Relaxed surfaces of ScMg5Pd6 (P2/m)

Miller indices refer to the conventional cell with roughly a = 4.5 Å, b = 6.5 Å, c = 7.0 Å, beta = 105.9°. A slab's termination, or an adsorbate's site, needn't be the most stable one. Unless it was free, the lattice is the bulk crystal's, which may come from another functional.

A (001) slab (10 Mg, 12 Pd and 2 Sc atoms), relaxed in RPBE:
24
Lattice="4.5903 0 0 0 6.495 0 0 0 26.4639" pbc="T T F"
Mg 4.546 0 7.402
Mg 4.545 3.248 7.496
Pd 2.25 1.626 7.636
Pd 2.25 4.869 7.636
Sc 2.253 0 9.776
Pd 4.546 1.623 9.799
Mg 2.252 3.248 9.822
Pd 4.546 4.872 9.799
Mg 4.553 0 12.112
Pd 2.258 1.633 12.089
Mg 4.553 3.248 12.075
Pd 2.258 4.862 12.089
Mg 2.268 0 14.352
Pd 4.563 1.633 14.375
Mg 2.268 3.248 14.389
Pd 4.563 4.862 14.375
Mg 4.569 3.248 16.642
Sc 4.568 0 16.688
Pd 2.274 1.623 16.665
Pd 2.274 4.872 16.665
Pd 4.571 1.626 18.828
Pd 4.571 4.869 18.828
Mg 2.275 3.248 18.968
Mg 2.275 0 19.062

A (001) slab with H added as an adsorbate (1 H, 20 Mg, 24 Pd and 4 Sc atoms), relaxed in RPBE with the first 32 atoms held:
49
Lattice="4.5903 6.495 0 -4.5903 6.495 0 0 0 26.4639" pbc="T T F"
Mg -0.045 3.248 6.246
Mg -0.045 6.495 6.152
Mg 4.546 6.495 6.152
Mg -0.045 9.743 6.246
Pd -2.34 4.869 6.386
Pd 2.25 4.869 6.386
Pd -2.34 8.121 6.386
Pd 2.25 8.121 6.386
Pd -0.044 1.623 8.549
Pd -0.044 4.872 8.549
Sc -2.338 6.495 8.526
Sc 2.253 6.495 8.526
Pd -0.044 8.118 8.549
Pd -0.044 11.367 8.549
Mg 2.252 3.248 8.572
Mg 2.252 9.743 8.572
Mg -0.037 3.248 10.825
Pd -2.333 4.862 10.839
Pd 2.258 4.862 10.839
Pd -2.333 8.128 10.839
Pd 2.258 8.128 10.839
Mg -0.037 9.743 10.825
Mg -0.038 6.495 10.862
Mg 4.553 6.495 10.862
Pd -0.027 1.633 13.125
Mg 2.268 3.248 13.139
Pd -0.027 4.862 13.125
Mg -2.322 6.495 13.102
Mg 2.268 6.495 13.102
Pd -0.027 8.128 13.125
Mg 2.268 9.743 13.139
Pd -0.027 11.357 13.125
Mg -0.023 3.239 15.387
Pd -2.322 4.882 15.415
Pd 2.277 4.882 15.416
Sc -0.023 6.495 15.437
Sc 4.567 6.495 15.421
Pd -2.322 8.108 15.415
Pd 2.277 8.108 15.416
Mg -0.023 9.751 15.387
Pd -0.02 1.555 17.639
Pd -0.021 4.835 17.573
Pd -0.021 8.155 17.573
Pd -0.02 11.435 17.639
Mg 2.275 3.247 17.703
Mg 2.275 9.743 17.703
Mg -2.266 6.495 17.808
Mg 2.224 6.495 17.808
H 4.561 6.495 18.57

A (001) slab with H added as an adsorbate (1 H, 20 Mg, 24 Pd and 4 Sc atoms), relaxed in RPBE with the first 32 atoms held:
49
Lattice="4.5903 6.495 0 -4.5903 6.495 0 0 0 26.4639" pbc="T T F"
Mg -0.045 3.248 6.246
Mg -0.045 6.495 6.152
Mg 4.546 6.495 6.152
Mg -0.045 9.743 6.246
Pd -2.34 4.869 6.386
Pd 2.25 4.869 6.386
Pd -2.34 8.121 6.386
Pd 2.25 8.121 6.386
Pd -0.044 1.623 8.549
Pd -0.044 4.872 8.549
Sc -2.338 6.495 8.526
Sc 2.253 6.495 8.526
Pd -0.044 8.118 8.549
Pd -0.044 11.367 8.549
Mg 2.252 3.248 8.572
Mg 2.252 9.743 8.572
Mg -0.037 3.248 10.825
Pd -2.333 4.862 10.839
Pd 2.258 4.862 10.839
Pd -2.333 8.128 10.839
Pd 2.258 8.128 10.839
Mg -0.037 9.743 10.825
Mg -0.038 6.495 10.862
Mg 4.553 6.495 10.862
Pd -0.027 1.633 13.125
Mg 2.268 3.248 13.139
Pd -0.027 4.862 13.125
Mg -2.322 6.495 13.102
Mg 2.268 6.495 13.102
Pd -0.027 8.128 13.125
Mg 2.268 9.743 13.139
Pd -0.027 11.357 13.125
Sc 0.002 0.01 15.424
Mg 0.008 3.234 15.372
Pd -2.266 4.9 15.449
Pd 2.32 4.851 15.443
Sc 0.02 6.482 15.415
Pd -2.282 8.114 15.38
Mg 0.013 9.759 15.381
Pd 2.256 8.128 15.464
Pd 0.088 4.82 17.548
Pd 0.053 1.632 17.561
Pd 0.138 8.156 17.598
Pd 0.081 11.422 17.57
Mg -2.214 3.282 17.746
Mg -2.189 9.707 17.749
Mg -2.201 6.542 17.825
Mg 2.364 6.486 17.815
H -1.085 8.155 18.797
